Relaxed surfaces of Hf4PbC3 (P63/mmc)

Miller indices refer to the conventional cell with roughly a = 3.3 Å, c = 25.4 Å. A slab's termination, or an adsorbate's site, needn't be the most stable one. Unless it was free, the lattice is the bulk crystal's, which may come from another functional.

A (0001) slab with Pb beyond the crystal's formula (C6Hf8Pb3), relaxed in r2SCAN:
17
Lattice="3.3341 0 0 -1.667 2.8874 0 0 0 40.2037" pbc="T T F"
Pb 1.667 0.962 7.241
Hf 0 0 9.943
C 0 1.925 11.073
Hf 1.667 0.962 12.517
C 0 0 13.794
Hf 0 1.925 15.076
C 1.667 0.962 16.516
Hf 0 0 17.633
Pb 0 1.925 20.102
Hf 0 0 22.571
C 1.667 0.962 23.688
Hf 0 1.925 25.128
C 0 0 26.41
Hf 1.667 0.962 27.686
C 0 1.925 29.131
Hf 0 0 30.261
Pb 1.667 0.962 32.962
